Relaxed structures from a DFT study of N on O's site next to Sr on Hf's site in HfO2 (Pca21); at a 3-fold site of O

They can include metastable forms, forms that only their symmetry keeps from distorting, and reference structures, such as a clean host or a free molecule. Many lattices were held, and may come from another functional. Learned potentials proposed many of the starting structures, and made any amorphous part.

A supercell with the defect (31 Hf, 1 N, 63 O and 1 Sr atoms, net moment 1 μB), relaxed in HSE06:
96
Lattice="10.4922 0 0 0 5.0301 10.1176 5.2461 -10.0602 0" pbc="T T T"
Hf 5.416 -8.865 0.018
Hf 8.022 -6.208 0.032
Hf 13.281 -6.207 0.008
Hf 10.655 -3.856 0.022
Hf 8.107 -1.212 0.001
Hf 2.789 -1.15 0.015
O 6.632 -5.215 1.229
O 4.03 -4.835 1.238
O 6.706 -0.16 1.201
O 4.035 0.226 1.238
O 11.889 -5.239 1.267
O 9.284 -4.875 1.272
O 1.416 -0.194 1.317
O 9.3 0.182 1.284
O 11.198 -7.902 1.784
O 8.549 -7.208 1.835
O 13.816 -7.215 1.792
O 5.96 -2.884 1.798
O 11.203 -2.861 1.81
O 3.384 -2.182 1.791
O 8.619 -2.197 1.761
O 5.935 -7.912 1.879
Hf 5.19 -1.12 2.307
Hf 10.305 -6.244 2.54
Hf 7.702 -3.885 2.543
Hf 12.939 -3.88 2.465
Hf 10.336 -1.17 2.543
Hf 7.712 1.184 2.539
Hf 5.064 -6.163 2.559
Hf 2.366 1.213 2.565
O 6.561 -5.321 3.721
O 3.714 -4.955 3.692
O 6.443 -0.166 3.742
O 11.652 -5.266 3.791
O 9.098 -4.849 3.805
O 3.937 0.018 3.781
O 9.082 0.192 3.8
O 1.201 -0.198 3.869
O 7.265 -2.74 4.19
N 4.105 -1.29 4.171
O 9.727 -7.286 4.31
O 15.013 -7.189 4.347
O 12.47 -2.978 4.301
O 9.86 -2.154 4.341
O 1.919 2.125 4.384
O 7.144 2.154 4.354
Hf 10.631 -3.912 5.014
Sr 5.239 -3.61 5.041
Hf 7.97 -6.162 5.068
Hf 13.258 -6.2 5.065
Hf 8.067 -1.173 5.051
Hf 5.431 1.179 5.113
Hf 10.622 1.219 5.085
Hf 2.354 -1.39 5.439
O 11.812 -5.214 6.319
O 9.272 -4.822 6.318
O 6.628 -0.201 6.302
O 3.906 0.179 6.313
O 9.239 0.208 6.343
O 6.667 -5.223 6.389
O 14.365 -4.935 6.396
O 11.752 -0.072 6.449
O 11.395 -2.655 6.666
O 8.642 -2.197 6.844
O 3.447 -2.286 6.88
O 5.924 2.149 6.887
O 0.703 2.233 6.865
O 8.562 2.812 6.865
O 3.325 2.886 6.898
O 6.042 -2.761 7.148
Hf 10.288 -6.194 7.594
Hf 15.569 -6.158 7.569
Hf 12.945 -3.955 7.604
Hf 7.669 -3.852 7.615
Hf 5.066 -1.123 7.631
Hf 10.26 -1.129 7.626
Hf 2.438 1.239 7.625
Hf 7.693 1.173 7.592
O 11.707 -5.207 8.827
O 9.096 -4.842 8.849
O 6.454 -5.219 8.9
O 14.346 -4.819 8.893
O 6.467 -0.185 8.852
O 11.695 -0.172 8.89
O 3.827 0.212 8.858
O 9.069 0.189 8.867
O 12.393 -2.838 9.343
O 9.78 -2.17 9.379
O 1.926 2.178 9.438
O 7.163 2.174 9.396
O 4.554 2.888 9.428
O 9.805 2.853 9.372
O 7.21 -2.906 9.535
O 4.551 -2.128 9.458
Hf 10.673 -3.828 10.089
Hf 5.414 1.166 10.105

A supercell with the defect (31 Hf, 1 N, 63 O and 1 Sr atoms, net moment 1 μB), relaxed in PBEsol:
96
Lattice="10.4922 0 0 0 5.0301 10.1176 5.2461 -10.0602 0" pbc="T T T"
Hf 5.419 -8.866 0.008
Hf 8.025 -6.204 0.023
Hf 10.656 -3.859 0.013
Hf 2.789 -1.142 0.006
O 6.618 -5.228 1.232
O 4.017 -4.822 1.235
O 6.699 -0.164 1.201
O 4.013 0.24 1.246
O 11.873 -5.256 1.267
O 9.271 -4.862 1.272
O 1.401 -0.207 1.314
O 9.288 0.195 1.282
O 11.189 -7.917 1.798
O 8.542 -7.195 1.844
O 13.808 -7.203 1.798
O 5.95 -2.899 1.81
O 11.19 -2.875 1.821
O 3.373 -2.172 1.801
O 8.608 -2.184 1.769
O 5.926 -7.923 1.883
Hf 5.18 -1.125 2.303
Hf 5.062 -6.158 2.547
Hf 10.303 -6.24 2.529
Hf 7.701 -3.891 2.532
Hf 12.936 -3.887 2.457
Hf 10.333 -1.167 2.534
Hf 7.713 1.18 2.529
Hf 2.368 1.204 2.557
O 6.562 -5.325 3.724
O 3.723 -4.947 3.691
O 6.456 -0.185 3.748
O 11.664 -5.278 3.792
O 9.106 -4.844 3.803
O 3.946 0.032 3.784
O 9.095 0.202 3.799
O 1.216 -0.207 3.866
O 7.28 -2.76 4.201
N 4.105 -1.294 4.171
O 9.733 -7.277 4.32
O 12.481 -2.994 4.307
O 15.02 -7.179 4.353
O 9.87 -2.141 4.353
O 1.93 2.118 4.389
O 7.154 2.138 4.366
Hf 10.634 -3.913 5.006
Sr 5.24 -3.599 5.03
Hf 8.067 -1.168 5.042
Hf 7.973 -6.158 5.059
Hf 13.26 -6.196 5.056
Hf 5.434 1.171 5.102
Hf 10.625 1.214 5.072
Hf 2.354 -1.389 5.434
O 11.802 -5.226 6.321
O 9.265 -4.81 6.32
O 6.621 -0.215 6.308
O 3.89 0.187 6.307
O 9.23 0.22 6.343
O 6.656 -5.223 6.38
O 14.361 -4.918 6.386
O 11.739 -0.075 6.448
O 11.392 -2.665 6.671
O 3.442 -2.275 6.899
O 8.634 -2.188 6.852
O 5.912 2.132 6.9
O 0.697 2.229 6.87
O 8.554 2.83 6.877
O 3.316 2.9 6.91
O 6.03 -2.774 7.16
Hf 10.289 -6.192 7.588
Hf 15.566 -6.149 7.558
Hf 12.937 -3.956 7.596
Hf 7.67 -3.858 7.606
Hf 5.065 -1.112 7.622
Hf 10.257 -1.129 7.619
Hf 2.432 1.237 7.616
Hf 7.694 1.169 7.585
O 11.721 -5.224 8.834
O 6.468 -5.232 8.896
O 9.112 -4.828 8.852
O 14.359 -4.804 8.889
O 6.484 -0.199 8.855
O 11.71 -0.183 8.888
O 3.841 0.227 8.855
O 9.082 0.203 8.869
O 12.399 -2.849 9.351
O 9.789 -2.158 9.39
O 7.171 2.162 9.406
O 4.563 2.903 9.444
O 9.816 2.866 9.377
O 7.222 -2.92 9.542
O 4.561 -2.113 9.468
O 1.936 2.165 9.453
Hf 10.675 -3.834 10.087
Hf 13.283 -1.171 10.115
Hf 5.418 1.162 10.096
Hf 8.107 3.827 10.107

A supercell with the defect (31 Hf, 1 N, 63 O and 1 Sr atoms, net moment 1 μB), relaxed in RPBE:
96
Lattice="10.4922 0 0 0 5.0301 10.1176 5.2461 -10.0602 0" pbc="T T T"
Hf 8.024 -6.202 0.016
Hf 10.655 -3.859 0.005
O 6.605 -5.241 1.224
O 4.002 -4.81 1.222
O 6.687 -0.175 1.187
O 3.992 0.26 1.241
O 11.858 -5.271 1.256
O 9.256 -4.847 1.261
O 1.386 -0.221 1.297
O 9.274 0.21 1.265
O 11.172 -7.938 1.822
O 13.789 -7.187 1.819
O 11.168 -2.895 1.846
O 3.351 -2.155 1.817
O 8.583 -2.162 1.792
O 5.909 -7.942 1.902
O 8.526 -7.18 1.865
O 5.922 -2.926 1.856
Hf 5.173 -1.128 2.29
Hf 12.936 -3.89 2.449
Hf 5.065 -6.156 2.537
Hf 10.302 -6.238 2.521
Hf 7.702 -3.89 2.531
Hf 10.331 -1.165 2.523
Hf 2.372 1.195 2.547
Hf 7.714 1.176 2.521
O 6.567 -5.334 3.717
O 3.739 -4.935 3.68
O 6.473 -0.214 3.738
O 11.679 -5.292 3.78
O 9.12 -4.837 3.79
O 1.238 -0.223 3.85
O 3.959 0.038 3.777
O 9.113 0.216 3.786
O 7.31 -2.798 4.246
N 4.125 -1.299 4.178
O 9.751 -7.262 4.343
O 12.509 -3.015 4.327
O 15.037 -7.161 4.376
O 9.894 -2.121 4.374
O 1.953 2.099 4.408
O 7.173 2.115 4.393
Hf 13.263 -6.191 5.045
Hf 10.636 -3.914 4.998
Sr 5.232 -3.574 5.004
Hf 8.067 -1.165 5.031
Hf 7.972 -6.157 5.052
Hf 5.433 1.167 5.097
Hf 10.629 1.213 5.059
Hf 2.356 -1.382 5.42
O 11.791 -5.243 6.309
O 9.255 -4.794 6.308
O 6.604 -0.24 6.298
O 3.874 0.201 6.292
O 9.215 0.237 6.33
O 6.639 -5.224 6.354
O 14.358 -4.895 6.36
O 11.725 -0.081 6.435
O 11.373 -2.683 6.691
O 3.425 -2.252 6.92
O 8.611 -2.169 6.874
O 5.889 2.107 6.927
O 0.68 2.217 6.887
O 3.298 2.924 6.939
O 8.53 2.86 6.91
O 5.995 -2.806 7.182
Hf 15.566 -6.137 7.54
Hf 10.293 -6.19 7.583
Hf 12.936 -3.955 7.584
Hf 7.668 -3.863 7.591
Hf 5.068 -1.111 7.616
Hf 10.254 -1.129 7.613
Hf 2.431 1.236 7.607
Hf 7.694 1.17 7.579
O 11.739 -5.239 8.824
O 9.129 -4.81 8.838
O 6.501 -0.212 8.847
O 3.858 0.245 8.841
O 6.484 -5.247 8.877
O 14.375 -4.786 8.87
O 11.725 -0.195 8.873
O 9.096 0.22 8.859
O 12.412 -2.863 9.368
O 9.807 -2.138 9.412
O 7.186 2.145 9.433
O 9.836 2.886 9.397
O 4.578 -2.091 9.496
O 1.954 2.146 9.476
O 4.588 2.929 9.479
O 7.242 -2.937 9.557
Hf 5.422 -3.835 10.112
Hf 10.674 -3.836 10.081
Hf 13.282 -1.168 10.107
Hf 5.419 1.161 10.093
Hf 8.109 3.834 10.092
Hf 2.787 3.89 10.112

A supercell with the defect (31 Hf, 1 N, 63 O and 1 Sr atoms, net moment 1 μB), relaxed in r2SCAN:
96
Lattice="10.4922 0 0 0 5.0301 10.1176 5.2461 -10.0602 0" pbc="T T T"
Hf 5.419 -8.865 0.01
Hf 8.023 -6.204 0.025
Hf 13.281 -6.201 0
Hf 10.655 -3.857 0.016
Hf 2.787 -1.144 0.007
O 6.621 -5.225 1.228
O 4.018 -4.824 1.231
O 6.698 -0.165 1.196
O 4.016 0.241 1.238
O 11.876 -5.252 1.264
O 9.272 -4.864 1.268
O 1.404 -0.204 1.312
O 9.289 0.193 1.277
O 11.19 -7.914 1.798
O 8.542 -7.198 1.845
O 13.807 -7.206 1.8
O 5.948 -2.896 1.819
O 11.191 -2.872 1.823
O 3.371 -2.171 1.804
O 8.606 -2.185 1.772
O 5.928 -7.922 1.887
Hf 5.181 -1.121 2.3
Hf 5.064 -6.161 2.548
Hf 10.303 -6.24 2.531
Hf 7.702 -3.888 2.537
Hf 12.938 -3.885 2.46
Hf 10.333 -1.167 2.535
Hf 7.713 1.18 2.531
Hf 2.374 1.203 2.559
O 6.562 -5.327 3.719
O 3.72 -4.953 3.687
O 6.456 -0.186 3.741
O 11.662 -5.276 3.788
O 9.107 -4.845 3.799
O 3.946 0.033 3.778
O 9.095 0.201 3.795
O 1.217 -0.21 3.864
O 7.286 -2.762 4.211
N 4.115 -1.297 4.176
O 9.734 -7.279 4.322
O 12.485 -2.991 4.31
O 15.02 -7.182 4.356
O 9.872 -2.143 4.353
O 1.931 2.116 4.393
O 7.152 2.139 4.366
Hf 10.633 -3.913 5.008
Sr 5.234 -3.598 5.027
Hf 8.067 -1.168 5.043
Hf 7.971 -6.159 5.061
Hf 13.258 -6.198 5.057
Hf 5.43 1.171 5.104
Hf 10.626 1.216 5.076
Hf 2.353 -1.383 5.432
O 11.804 -5.225 6.317
O 9.265 -4.812 6.315
O 6.618 -0.217 6.301
O 3.892 0.187 6.305
O 9.229 0.218 6.338
O 6.658 -5.226 6.378
O 14.359 -4.923 6.384
O 11.741 -0.075 6.446
O 11.39 -2.664 6.674
O 3.441 -2.275 6.893
O 8.633 -2.188 6.855
O 5.913 2.134 6.901
O 0.696 2.229 6.874
O 8.552 2.827 6.881
O 3.318 2.897 6.911
O 6.028 -2.776 7.164
Hf 10.29 -6.193 7.589
Hf 15.566 -6.15 7.559
Hf 12.941 -3.954 7.596
Hf 7.671 -3.857 7.606
Hf 5.065 -1.117 7.625
Hf 10.258 -1.128 7.621
Hf 2.434 1.238 7.618
Hf 7.693 1.169 7.587
O 11.721 -5.22 8.827
O 9.11 -4.829 8.845
O 6.467 -5.23 8.893
O 14.358 -4.806 8.884
O 6.481 -0.196 8.851
O 11.708 -0.181 8.885
O 3.84 0.225 8.851
O 9.081 0.202 8.864
O 12.4 -2.846 9.351
O 9.789 -2.159 9.392
O 7.17 2.165 9.408
O 4.564 2.902 9.448
O 9.815 2.864 9.381
O 7.221 -2.916 9.543
O 4.56 -2.115 9.472
O 1.935 2.168 9.452
Hf 10.675 -3.831 10.085
Hf 5.417 1.164 10.1
Hf 8.106 3.827 10.108
